Relaxed structures from a DFT study of an interstitial O2 molecule in amorphous Ga-Zn oxide (Ga:Zn = 5:1)

They can include metastable forms and reference structures, such as a clean host or a free molecule. Learned potentials proposed many of the starting structures, and made any amorphous part.

A periodic cell (Ga60O104Zn12, net moment 2 μB), relaxed in r2SCAN:
176
Lattice="12.78 0 0 0 12.78 0 0 0 12.78" pbc="T T T"
Zn 9.467 3.886 0.151
O 12.148 5.376 0.217
Ga 1.023 6.154 0.307
Ga 10.058 8.71 0.255
O 6.821 5.249 0.43
O 1.826 4.504 0.524
Ga 7.286 9.248 0.549
O 10.853 10.408 0.626
O 4.995 2.151 0.702
O 8.248 2.409 0.785
O 8.455 7.814 0.769
O 10.986 2.713 0.884
Ga 0.077 3.476 0.929
O 0.793 9.565 0.892
O 2.275 12.692 0.877
O 4.116 10.613 1.002
Zn 4.916 4.303 1.273
Ga 8.079 12.359 1.319
Ga 0.559 0.204 1.444
Ga 8.029 6.173 1.435
O 5.23 10.884 1.38
O 9.605 5.283 1.515
Zn 3.888 0.776 1.617
Ga 6.604 2.188 1.597
Ga 4.611 7.526 1.552
O 11.082 8.225 1.795
O 7.891 10.586 1.768
O 1.254 6.784 2.025
O 6.18 8.384 1.976
O 9.562 0.26 2.171
O 0.76 1.954 2.192
Ga 9.69 2.14 2.213
O 4.372 5.9 2.241
Ga 1.508 8.61 2.246
O 6.782 0.5 2.278
Zn 10.909 6.404 2.289
O 3.344 8.688 2.313
Ga 11.747 9.997 2.27
O 12.406 11.913 2.626
O 6.021 3.497 2.745
O 12.632 4.402 2.664
O 4.441 12.26 3.075
O 3.702 2.036 3.203
O 7.329 6.212 3.153
Ga 1.363 5.408 3.263
O 8.705 3.298 3.394
O 0.329 9.248 3.482
Ga 8.577 10.439 3.463
O 10.381 10.647 3.506
Ga 10.864 12.531 3.541
O 10.991 1.734 3.622
Ga 1.979 1.962 3.668
Ga 6.76 7.938 3.76
Ga 12.215 3.035 3.901
O 2.752 4.439 3.94
Ga 7.121 4.521 3.867
Ga 6.003 -0.001 3.954
O 8.45 8.714 4.069
Ga 3.819 8.982 4.101
Zn 4.219 5.79 4.193
O 10.708 6.626 4.265
Ga 4.825 2.823 4.443
O 7.494 11.664 4.409
O 5.542 9.35 4.49
Ga 3.314 12.047 4.485
O 1.784 0.303 4.556
O 3.214 7.37 4.698
O 2.703 10.319 4.685
O 6.341 1.684 4.778
O 0.943 2.817 4.919
Ga 9.417 3.57 5.05
O 5.487 4.508 4.978
O 0.795 5.707 5.008
Ga 9.868 8.043 5.085
Ga 0.942 9.818 5.11
O 11.187 3.955 5.232
Ga 11.807 5.683 5.361
O 10.431 12.485 5.412
O 8.139 4.819 5.487
O 6.316 7.255 5.483
O 4.634 12.629 5.616
Ga 2.052 4.241 5.752
O 11.247 8.932 5.944
O 0.135 11.226 5.88
O 3.644 2.67 6.021
Ga 0.844 0.093 6.206
O 9.044 2.181 6.173
O 1.163 8.356 6.246
Ga 7.633 11.421 6.222
Ga 7.245 1.683 6.422
Ga 5.676 8.856 6.396
Zn 10.979 10.853 6.423
Ga 7.483 6.227 6.477
Ga 2.693 7.229 6.543
Ga 10.453 1.051 6.617
O 3.254 5.461 6.629
O 8.951 7.401 6.605
O 8.996 10.286 6.586
Ga 3.936 1.032 6.869
O 12.334 1.336 6.857
O 6.14 10.589 6.914
Zn 4.975 4.431 6.995
O 11.806 6.277 7.104
Ga 12.37 8.044 7.118
O 3.996 8.495 7.08
O 2.296 0.149 7.33
O 7.279 0.073 7.279
O 6.206 2.775 7.374
O 1.237 4.083 7.445
Ga 8.52 8.882 7.678
O 6.328 5.717 7.83
Ga 0.051 2.731 8.014
O 6.781 8.377 7.983
O 11.768 11.397 8.295
O 9.918 0.909 8.368
Ga 5.816 11.707 8.395
O 4.585 0.372 8.485
O 11.213 3.577 8.456
Ga 11.192 5.397 8.596
O 2.085 7.481 8.606
O 1.879 10.349 8.634
Ga 3.301 9.08 8.717
Ga 2.594 3.818 8.812
O 12.181 8.584 8.836
O 4.421 3.811 8.903
Ga 2.927 12.011 8.926
Ga 5.955 7.101 8.999
O 1.477 2.339 9.123
O 9.669 6.346 9.082
Ga 0.14 10.262 9.148
O 4.326 10.69 9.134
Ga 6.192 3.054 9.172
Zn 9.624 2.632 9.3
O 8 3.768 9.341
O 9.24 9.372 9.257
Ga 11.062 12.691 9.364
O 4.545 7.995 9.803
Zn 10.54 8.105 9.802
Ga 1.294 6.543 9.933
O 7.082 11.441 9.857
O 12.288 5.914 10.014
Ga 8.419 5.383 10.071
O 12.194 1.043 10.224
O 2.176 4.951 10.257
O 2.018 12.564 10.444
O 6.831 6.338 10.486
Ga 8.697 10.647 10.473
O 6.355 2.023 10.655
O 10.229 11.726 10.736
Ga 1.291 1.484 10.755
O 0 10.293 11.033
O 9.771 2.083 11.181
O 2.904 2.299 11.388
O 9.649 5.018 11.403
Ga 4.531 8.92 11.411
O 2.912 9.789 11.525
Ga 6.214 11.655 11.506
Zn 7.966 1.591 11.625
Zn 4.704 1.654 11.57
Ga 11.19 5.989 11.585
O 10.894 7.788 11.65
O 1.321 7.342 11.687
Ga 2.799 4.052 11.787
O 4.677 12.495 11.78
Ga 11.423 1.687 11.916
Ga 5.732 5.924 11.933
O 0.268 2.608 12.04
Ga 1.215 9.222 11.959
O 8.661 9.719 12.025
O 6.024 9.828 11.997
Ga 11.527 11.324 12.029
Zn 2.885 11.806 12.016
O 4.496 4.609 12.116
O 7.642 12.54 12.335
O 4.714 7.417 12.492
O 12.134 0.117 12.759

A periodic cell (Ga60O104Zn12, net moment 2 μB), relaxed in HSE06:
176
Lattice="12.78 0 0 0 12.78 0 0 0 12.78" pbc="T T T"
Zn 9.478 3.905 0.178
O 12.152 5.359 0.19
Ga 10.06 8.713 0.249
Ga 1.012 6.149 0.304
O 6.814 5.267 0.43
O 1.819 4.504 0.507
Ga 7.292 9.255 0.553
O 10.87 10.4 0.609
O 5.004 2.156 0.708
O 8.248 2.414 0.785
O 8.455 7.825 0.773
O 10.982 2.714 0.882
Ga 0.076 3.473 0.92
O 0.797 9.549 0.887
O 2.268 12.7 0.874
O 4.135 10.634 1.055
Zn 4.923 4.306 1.275
Ga 8.079 12.363 1.321
Ga 0.555 0.208 1.441
Ga 8.011 6.19 1.436
O 5.243 10.863 1.416
O 9.59 5.31 1.525
Zn 3.873 0.798 1.624
Ga 6.61 2.189 1.604
Ga 4.617 7.524 1.551
O 11.076 8.24 1.794
O 7.892 10.591 1.77
O 1.246 6.777 2.02
O 6.185 8.378 1.98
O 9.559 0.263 2.171
O 0.76 1.948 2.198
Ga 9.69 2.137 2.211
O 4.38 5.904 2.24
Ga 1.504 8.6 2.24
O 6.791 0.504 2.284
Zn 10.857 6.444 2.323
O 3.339 8.672 2.311
Ga 11.745 10.005 2.265
O 12.403 11.916 2.621
O 6.031 3.495 2.747
O 12.634 4.388 2.65
O 4.437 12.29 3.081
O 3.69 2.06 3.209
O 7.322 6.216 3.155
Ga 1.341 5.403 3.256
O 8.705 3.295 3.387
O 0.336 9.256 3.474
Ga 8.577 10.44 3.462
O 10.376 10.657 3.491
Ga 10.864 12.534 3.534
O 10.993 1.733 3.611
Ga 1.972 1.963 3.676
Ga 6.762 7.942 3.765
Ga 12.21 3.035 3.891
O 2.731 4.453 3.941
Ga 7.113 4.526 3.865
Ga 6.005 -0.001 3.953
O 8.449 8.721 4.078
Ga 3.815 8.98 4.093
Zn 4.203 5.782 4.187
O 10.692 6.639 4.288
O 7.488 11.655 4.412
Ga 4.825 2.813 4.456
O 5.534 9.339 4.493
Ga 3.315 12.049 4.482
O 1.792 0.31 4.57
O 3.222 7.377 4.703
O 2.704 10.321 4.665
O 6.335 1.673 4.787
O 0.936 2.83 4.91
Ga 9.405 3.564 5.043
O 5.48 4.502 4.972
O 0.77 5.705 4.995
Ga 9.853 8.051 5.111
Ga 0.951 9.815 5.102
O 11.171 3.96 5.209
Ga 11.79 5.68 5.363
O 10.453 12.486 5.408
O 8.134 4.819 5.479
O 6.325 7.263 5.485
O 4.632 12.613 5.616
Ga 2.034 4.264 5.743
O 0.153 11.218 5.886
O 3.66 2.653 6.027
O 11.241 8.931 5.952
Ga 0.849 0.085 6.212
O 9.047 2.17 6.158
O 1.162 8.354 6.242
Ga 7.627 11.412 6.221
Ga 7.249 1.674 6.424
Ga 5.67 8.851 6.395
Zn 10.987 10.853 6.425
Ga 7.475 6.222 6.475
Ga 2.699 7.236 6.539
Ga 10.462 1.051 6.607
O 3.242 5.469 6.618
O 8.937 7.4 6.62
O 8.988 10.28 6.589
O 12.342 1.337 6.849
Ga 3.935 1.013 6.863
O 6.146 10.577 6.923
Zn 4.966 4.421 6.991
O 11.804 6.279 7.101
Ga 12.371 8.044 7.112
O 3.993 8.499 7.082
O 2.297 0.145 7.335
O 7.285 0.064 7.271
O 6.234 2.78 7.377
O 1.251 4.07 7.439
Ga 8.504 8.885 7.683
O 6.318 5.722 7.824
Ga 0.056 2.734 7.997
O 6.772 8.372 7.983
O 11.774 11.399 8.298
O 9.937 0.914 8.358
O 11.228 3.584 8.45
Ga 5.815 11.693 8.399
O 4.59 0.353 8.472
Ga 11.204 5.4 8.596
O 2.088 7.488 8.616
O 1.882 10.347 8.648
Ga 3.302 9.078 8.719
Ga 2.594 3.806 8.814
O 12.175 8.594 8.822
O 4.418 3.791 8.888
Ga 2.931 12.006 8.924
Ga 5.957 7.097 9.001
O 1.458 2.35 9.127
O 9.681 6.332 9.094
Ga 0.143 10.261 9.147
O 4.323 10.684 9.134
Ga 6.201 3.056 9.169
Zn 9.639 2.635 9.301
O 8.007 3.771 9.344
O 9.222 9.359 9.262
Ga 11.063 12.69 9.363
O 4.554 7.999 9.807
Zn 10.541 8.103 9.795
Ga 1.304 6.542 9.938
O 7.08 11.433 9.864
O 12.296 5.922 10.01
Ga 8.426 5.377 10.078
O 12.2 1.016 10.24
O 2.186 4.952 10.248
O 2.032 12.576 10.436
O 6.829 6.322 10.481
Ga 8.698 10.64 10.473
O 6.358 2.036 10.654
O 10.235 11.709 10.723
Ga 1.293 1.486 10.751
O 0.012 10.291 11.031
O 9.78 2.059 11.17
O 2.907 2.31 11.372
O 9.651 5.011 11.407
Ga 4.537 8.922 11.412
Ga 6.22 11.658 11.512
Zn 7.971 1.596 11.63
Zn 4.71 1.659 11.576
Ga 11.189 5.986 11.574
O 10.878 7.778 11.647
O 2.924 9.789 11.552
O 1.32 7.34 11.689
Ga 2.802 4.056 11.781
O 4.688 12.496 11.787
Ga 11.423 1.676 11.916
Ga 5.728 5.927 11.93
O 0.27 2.585 12.05
Ga 1.225 9.22 11.959
O 8.66 9.723 12.028
O 6.019 9.837 12.015
Ga 11.535 11.323 12.018
Zn 2.89 11.82 12.011
O 4.491 4.622 12.118
O 7.641 12.543 12.342
O 4.728 7.424 12.493
O 12.12 0.111 12.768

A periodic cell (Ga60O104Zn12, charge -1, net moment 1 μB), relaxed in r2SCAN:
176
Lattice="12.78 0 0 0 12.78 0 0 0 12.78" pbc="T T T"
O 12.052 0.15 0.078
Zn 9.43 3.903 0.144
O 12.129 5.544 0.284
Ga 1.003 6.461 0.341
Ga 9.973 8.694 0.257
O 1.741 4.668 0.429
O 6.828 5.156 0.434
O 1.119 10.833 0.517
O 8.317 7.748 0.619
O 0.561 8.331 0.642
Ga 7.203 9.242 0.63
O 10.998 10.297 0.61
O 5.02 2.242 0.715
O 2.271 0.296 0.817
O 8.251 2.411 0.796
Ga 0.03 3.7 0.837
O 10.979 2.78 0.896
Zn 4.913 4.272 1.267
Ga 7.993 6.156 1.436
Ga 8.039 12.35 1.364
Ga 0.555 0.227 1.504
Zn 4.033 0.661 1.548
O 9.575 5.282 1.512
Ga 6.619 2.207 1.626
Ga 4.615 7.481 1.579
O 1.675 10.576 1.697
O 7.807 10.584 1.836
O 10.723 8.25 1.952
O 6.17 8.362 2.055
O 9.52 0.271 2.179
Ga 9.691 2.155 2.21
O 1.516 6.688 2.17
Ga 1.522 8.575 2.198
O 3.4 8.724 2.227
O 6.719 0.5 2.28
O 4.461 5.851 2.286
Zn 10.898 6.377 2.293
O 0.709 1.958 2.35
Ga 11.557 9.946 2.381
O 12.652 4.406 2.66
O 12.334 11.929 2.669
O 6.036 3.474 2.805
O 4.496 11.971 2.888
O 7.354 6.188 3.175
O 3.828 1.799 3.269
Ga 1.451 5.293 3.276
O 8.709 3.296 3.412
O 0.231 9.181 3.391
Ga 8.493 10.397 3.526
O 10.939 1.73 3.642
O 10.283 10.68 3.557
Ga 10.814 12.557 3.565
Ga 2.082 1.94 3.672
Ga 12.318 2.912 3.796
Ga 6.753 7.887 3.809
O 2.83 4.254 3.906
Ga 7.163 4.5 3.904
Ga 5.931 12.69 3.934
Ga 3.848 8.963 4.026
O 8.437 8.671 4.124
Zn 4.24 5.72 4.243
O 10.77 6.562 4.284
Ga 3.279 11.948 4.254
Ga 4.892 2.772 4.444
O 1.799 0.238 4.502
O 5.551 9.325 4.531
O 7.457 11.644 4.451
O 2.647 10.243 4.576
O 3.276 7.351 4.664
O 6.352 1.583 4.811
O 0.993 2.739 4.941
Ga 9.492 3.546 5.045
O 5.547 4.455 5.024
O 0.899 5.604 5.032
Ga 0.891 9.764 5.017
Ga 9.876 7.958 5.087
O 11.272 3.875 5.19
Ga 11.899 5.588 5.335
O 10.404 12.469 5.442
O 8.219 4.82 5.506
O 6.321 7.212 5.526
O 4.58 12.505 5.452
Ga 2.123 4.132 5.756
O 0.116 11.167 5.842
O 11.232 8.906 5.915
O 3.689 2.57 6.015
Ga 0.853 0.029 6.142
O 1.144 8.306 6.147
O 9.08 2.174 6.186
Ga 7.62 11.423 6.264
Ga 7.282 1.655 6.426
Ga 5.67 8.84 6.408
Zn 10.965 10.826 6.418
O 3.335 5.42 6.508
Ga 7.504 6.19 6.511
Ga 2.702 7.186 6.492
Ga 10.472 1.035 6.639
O 8.952 7.395 6.635
O 8.984 10.288 6.634
Ga 3.917 0.875 6.759
O 12.355 1.278 6.835
Zn 5.012 4.394 7.02
O 6.129 10.581 6.957
O 11.834 6.225 7.075
Ga 12.377 8.002 7.064
O 3.992 8.478 7.07
O 2.288 0.043 7.294
O 7.302 0.067 7.332
O 6.32 2.809 7.378
O 1.33 4.007 7.453
Ga 8.505 8.877 7.704
Ga 0.079 2.701 7.948
O 6.352 5.701 7.876
O 6.764 8.373 8.008
O 11.759 11.377 8.296
O 4.577 0.309 8.411
O 9.956 0.902 8.4
O 11.243 3.545 8.428
O 2.092 7.404 8.454
Ga 5.8 11.651 8.461
Ga 11.196 5.37 8.577
Ga 3.296 9.025 8.707
O 1.867 10.284 8.683
O 12.146 8.552 8.778
Ga 2.636 3.626 8.855
O 4.456 3.72 8.889
Ga 2.9 11.97 8.936
Ga 5.957 7.094 9.031
O 1.441 2.208 9.096
O 9.663 6.313 9.055
Ga 0.109 10.215 9.14
Ga 6.216 2.979 9.18
O 4.298 10.657 9.187
Zn 9.657 2.621 9.326
O 9.166 9.354 9.323
O 8.007 3.72 9.426
Ga 11.073 12.658 9.401
Ga 1.328 6.46 9.808
O 4.537 7.995 9.844
Zn 10.521 8.094 9.772
O 12.282 5.896 9.993
O 7.001 11.409 9.969
Ga 8.429 5.365 10.078
O 2.177 4.87 10.15
O 12.207 0.949 10.331
O 6.855 6.334 10.507
Ga 8.665 10.655 10.543
O 2.078 12.568 10.481
O 6.327 1.923 10.655
Ga 1.287 1.472 10.794
O 10.229 11.694 10.771
O 12.759 10.256 11.011
O 9.771 2.063 11.202
O 2.893 2.388 11.3
O 9.691 4.997 11.383
O 1.517 7.295 11.429
Ga 4.504 8.914 11.478
Zn 7.961 1.585 11.639
Zn 4.659 1.71 11.616
Ga 11.205 6.014 11.57
O 10.805 7.792 11.633
Ga 6.15 11.692 11.637
O 2.933 9.808 11.702
Ga 2.747 4.141 11.771
Ga 5.758 5.894 11.948
Ga 1.206 9.155 11.922
Ga 11.414 1.695 11.976
O 0.239 2.663 12.043
O 4.471 4.63 12.091
O 8.61 9.803 12.136
Ga 11.576 11.342 12.056
Zn 2.827 11.832 12.138
O 4.647 12.553 12.076
O 5.875 9.922 12.233
O 7.633 12.55 12.378
O 4.806 7.407 12.523

A periodic cell (Ga60O104Zn12, charge -1, net moment 1 μB), relaxed in HSE06:
176
Lattice="12.78 0 0 0 12.78 0 0 0 12.78" pbc="T T T"
O 12.052 0.147 0.083
Zn 9.425 3.926 0.166
O 12.124 5.555 0.245
Ga 9.969 8.712 0.248
Ga 0.997 6.47 0.325
O 1.728 4.689 0.385
O 6.818 5.177 0.43
O 1.104 10.816 0.544
O 8.313 7.767 0.628
O 0.578 8.328 0.636
Ga 7.199 9.252 0.633
O 11.004 10.302 0.594
O 5.022 2.24 0.729
O 2.273 0.271 0.823
O 8.241 2.42 0.795
Ga 12.777 3.755 0.777
O 10.965 2.789 0.886
Zn 4.923 4.274 1.262
Ga 7.968 6.177 1.434
Ga 8.035 12.352 1.366
Ga 0.558 0.211 1.506
O 9.556 5.313 1.52
Zn 4.008 0.686 1.576
Ga 6.619 2.205 1.638
Ga 4.617 7.485 1.575
O 1.683 10.559 1.681
O 7.802 10.59 1.837
O 10.717 8.287 1.942
O 6.166 8.366 2.059
O 9.516 0.275 2.17
Ga 9.685 2.153 2.202
O 1.493 6.672 2.162
Ga 1.514 8.552 2.203
O 3.389 8.7 2.243
O 6.727 0.502 2.29
O 4.458 5.856 2.272
Zn 10.819 6.438 2.333
O 0.718 1.875 2.419
Ga 11.559 9.975 2.375
O 12.684 4.351 2.617
O 12.323 11.911 2.663
O 6.037 3.474 2.809
O 4.496 11.991 2.912
O 7.338 6.191 3.174
O 3.816 1.811 3.292
Ga 1.442 5.266 3.253
O 8.704 3.295 3.401
O 0.236 9.191 3.385
Ga 8.491 10.396 3.522
O 10.272 10.692 3.547
O 10.931 1.726 3.629
Ga 10.809 12.56 3.557
Ga 2.077 1.892 3.724
Ga 12.333 2.881 3.764
Ga 6.754 7.893 3.813
O 2.829 4.273 3.919
Ga 7.158 4.502 3.9
Ga 5.938 12.693 3.941
Ga 3.847 8.947 4.032
O 8.437 8.674 4.127
Zn 4.234 5.71 4.224
O 10.751 6.578 4.306
Ga 3.299 11.929 4.29
Ga 4.89 2.765 4.464
O 5.544 9.315 4.536
O 7.453 11.633 4.453
O 1.822 0.211 4.564
O 2.656 10.23 4.583
O 3.293 7.343 4.682
O 6.353 1.58 4.817
O 0.991 2.751 4.942
Ga 9.487 3.538 5.028
O 5.543 4.453 5.022
O 0.873 5.596 4.999
Ga 0.899 9.752 5.015
O 11.263 3.876 5.144
Ga 9.86 7.968 5.116
Ga 11.884 5.579 5.326
O 10.434 12.47 5.44
O 8.217 4.817 5.495
O 6.334 7.223 5.528
O 4.597 12.496 5.473
Ga 2.099 4.159 5.743
O 11.226 8.902 5.925
O 0.137 11.141 5.868
O 3.704 2.552 6.027
O 1.143 8.29 6.14
Ga 0.86 0 6.186
O 9.089 2.166 6.169
Ga 7.619 11.418 6.262
Ga 7.291 1.651 6.426
Ga 5.668 8.837 6.41
Zn 10.97 10.824 6.423
O 3.312 5.417 6.53
Ga 7.498 6.182 6.505
Ga 2.711 7.188 6.5
Ga 10.484 1.035 6.632
O 8.978 10.28 6.633
O 8.937 7.393 6.651
Ga 3.926 0.864 6.772
O 12.367 1.271 6.842
Zn 5.005 4.387 7.016
O 6.143 10.57 6.968
O 11.83 6.223 7.062
Ga 12.378 7.997 7.057
O 3.995 8.479 7.076
O 2.3 0.039 7.324
O 7.318 0.064 7.32
O 6.338 2.807 7.38
O 1.324 4 7.441
Ga 8.488 8.882 7.707
Ga 0.082 2.7 7.942
O 6.343 5.707 7.868
O 6.756 8.371 8.012
O 11.771 11.382 8.304
O 4.592 0.29 8.413
O 9.977 0.907 8.391
O 11.254 3.551 8.422
O 2.095 7.414 8.457
Ga 5.803 11.636 8.467
Ga 11.206 5.372 8.569
Ga 3.299 9.024 8.709
O 1.875 10.282 8.701
Ga 2.634 3.642 8.832
O 12.146 8.561 8.763
O 4.452 3.702 8.876
Ga 2.913 11.964 8.949
Ga 5.955 7.092 9.03
O 1.434 2.235 9.103
O 9.678 6.303 9.067
Ga 0.117 10.214 9.14
Ga 6.223 2.985 9.175
O 4.302 10.648 9.19
Zn 9.667 2.623 9.325
O 9.158 9.353 9.32
O 8.015 3.727 9.415
Ga 11.08 12.663 9.401
Ga 1.332 6.467 9.806
O 4.541 7.997 9.847
Zn 10.523 8.101 9.758
O 12.286 5.904 9.982
O 7.01 11.407 9.97
O 2.192 4.883 10.131
Ga 8.431 5.363 10.076
O 12.218 0.934 10.344
O 6.849 6.321 10.498
Ga 8.672 10.653 10.54
O 2.088 12.581 10.477
O 6.332 1.956 10.66
Ga 1.293 1.479 10.787
O 10.237 11.686 10.759
O 12.768 10.259 11.009
O 9.779 2.041 11.191
O 2.889 2.393 11.313
O 9.682 5 11.388
O 1.508 7.308 11.418
Ga 11.189 6.026 11.546
Ga 4.505 8.921 11.477
Zn 7.964 1.589 11.645
Zn 4.665 1.717 11.623
O 10.783 7.796 11.625
Ga 6.163 11.691 11.634
O 2.937 9.811 11.716
Ga 2.752 4.15 11.751
Ga 5.75 5.902 11.942
Ga 1.213 9.162 11.921
Ga 11.413 1.687 11.979
O 0.229 2.66 12.047
Ga 11.582 11.347 12.046
O 4.666 12.557 12.043
O 4.469 4.64 12.087
O 8.605 9.811 12.134
Zn 2.85 11.848 12.126
O 5.879 9.924 12.229
O 7.633 12.552 12.384
O 4.811 7.417 12.522

A periodic cell (Ga60O104Zn12, charge -2), relaxed in r2SCAN:
176
Lattice="12.78 0 0 0 12.78 0 0 0 12.78" pbc="T T T"
Zn 9.5 3.968 0.18
O 0.824 11.321 0.157
O 11.647 0.224 0.325
Ga 9.936 8.774 0.309
O 1.648 4.658 0.425
O 12.051 5.763 0.415
Ga 0.964 6.521 0.362
O 6.798 5.206 0.458
O 10.952 10.341 0.64
O 5.144 2.358 0.689
O 8.285 7.809 0.721
Ga 7.153 9.287 0.672
O 8.328 2.453 0.818
O 0.627 8.508 0.769
O 10.993 2.855 0.942
O 2.767 0.226 1.036
Ga 0.156 3.439 0.959
Zn 4.916 4.337 1.281
Ga 8.008 12.4 1.411
Ga 7.968 6.19 1.478
Ga 0.357 12.707 1.481
Zn 4.596 0.542 1.563
Ga 6.712 2.342 1.647
O 9.53 5.305 1.575
Ga 4.555 7.566 1.59
O 7.735 10.641 1.882
O 10.71 8.284 2.006
O 0.666 1.871 2.098
O 6.106 8.421 2.11
Ga 9.743 2.179 2.245
Zn 10.966 6.389 2.189
O 1.522 6.656 2.182
O 3.343 8.863 2.229
O 9.413 0.317 2.343
O 6.644 0.589 2.272
O 4.438 5.931 2.284
Ga 1.529 8.491 2.341
O 2.124 12.54 2.284
Ga 11.529 9.975 2.411
O 12.716 4.343 2.673
O 6.033 3.534 2.84
O 12.232 11.829 2.828
O 4.702 11.827 2.976
O 7.311 6.198 3.212
O 3.834 1.73 3.279
Ga 1.519 5.215 3.258
Ga 2.01 1.643 3.43
O 0.298 9.28 3.416
O 8.723 3.297 3.459
Ga 8.428 10.394 3.561
O 10.207 10.654 3.622
O 10.99 1.718 3.667
Ga 10.721 12.533 3.652
Ga 6.724 7.888 3.842
Ga 12.324 2.927 3.867
O 2.984 4.329 3.917
Ga 7.166 4.514 3.965
Ga 3.902 9.084 4.027
O 8.405 8.659 4.138
Ga 3.271 12.019 4.119
Ga 5.955 12.711 4.058
O 10.798 6.538 4.249
Zn 4.303 5.809 4.272
Ga 4.819 2.815 4.417
O 7.495 11.695 4.519
O 3.322 7.451 4.645
O 5.603 9.364 4.582
O 2.686 10.318 4.606
O 1.792 0.227 4.677
O 1.123 2.716 4.738
O 6.339 1.635 4.846
O 0.94 5.566 4.999
Ga 9.88 7.935 5.036
Ga 9.509 3.568 5.088
O 5.555 4.472 5.059
Ga 0.951 9.827 5.053
O 11.302 3.875 5.236
Ga 11.944 5.598 5.313
O 8.237 4.843 5.544
O 4.528 12.547 5.451
O 10.377 12.47 5.524
O 6.29 7.212 5.562
Ga 2.219 4.066 5.702
O 11.23 8.896 5.855
O 0.13 11.146 5.955
O 3.707 2.626 6.06
O 1.169 8.311 6.131
O 9.097 2.2 6.234
Ga 0.848 0.022 6.253
Ga 7.674 11.45 6.33
Ga 5.685 8.873 6.447
Zn 10.967 10.802 6.449
Ga 7.28 1.695 6.451
O 3.34 5.463 6.512
Ga 7.497 6.21 6.544
Ga 2.731 7.221 6.476
O 8.96 7.399 6.619
Ga 10.475 1.046 6.702
O 9.006 10.281 6.682
Ga 3.881 0.892 6.758
O 12.355 1.341 6.819
Zn 5.004 4.408 7.037
Ga 12.374 8.002 7
O 6.157 10.618 6.994
O 11.867 6.219 7.064
O 4.001 8.511 7.099
O 2.263 0.139 7.417
O 7.351 0.113 7.365
O 6.351 2.866 7.414
O 1.373 3.965 7.378
Ga 8.544 8.854 7.735
Ga 0.059 2.767 7.927
O 6.344 5.721 7.914
O 6.785 8.382 8.019
O 11.755 11.411 8.304
O 4.601 0.322 8.401
O 10.024 0.96 8.475
O 11.249 3.621 8.452
O 2.092 7.466 8.513
Ga 5.815 11.672 8.498
Ga 11.204 5.452 8.612
O 12.12 8.581 8.685
Ga 3.284 9.05 8.733
O 1.885 10.341 8.691
Ga 2.604 3.68 8.855
O 4.429 3.726 8.907
Ga 2.938 12.006 8.982
O 9.66 6.376 9.066
Ga 5.958 7.125 9.059
Ga 0.116 10.215 9.105
O 1.338 2.32 9.174
Ga 6.221 3.031 9.208
O 4.318 10.673 9.24
Zn 9.661 2.692 9.345
O 9.155 9.364 9.36
O 8.011 3.783 9.464
Ga 11.055 12.623 9.481
Zn 10.593 8.201 9.816
Ga 1.335 6.564 9.905
O 4.542 8.028 9.87
O 12.273 5.99 10.044
O 7.023 11.446 9.997
Ga 8.446 5.429 10.112
O 2.157 4.929 10.155
O 12.254 0.734 10.522
O 6.855 6.38 10.541
O 2.18 12.646 10.522
Ga 8.694 10.674 10.593
O 6.334 1.965 10.67
Ga 1.274 1.483 10.814
O 10.244 11.671 10.839
O 12.624 10.094 10.924
O 9.778 2.115 11.202
O 2.874 2.417 11.374
O 9.713 5.05 11.406
O 1.489 7.375 11.535
Ga 4.485 8.975 11.489
Zn 4.658 1.765 11.642
Ga 11.199 6.107 11.633
Zn 7.973 1.63 11.658
O 10.706 7.855 11.668
Ga 6.171 11.735 11.651
Ga 2.708 4.186 11.782
O 2.927 9.861 11.755
Ga 11.368 1.681 12.029
O 0.217 2.613 12.041
Ga 5.735 5.955 11.973
O 4.415 4.725 12.113
Ga 1.157 9.441 12.087
Ga 11.766 11.379 12.139
O 4.684 12.609 12.119
O 8.535 9.829 12.179
Zn 2.791 11.822 12.197
O 5.839 9.983 12.271
O 7.636 12.609 12.422
O 4.807 7.481 12.546
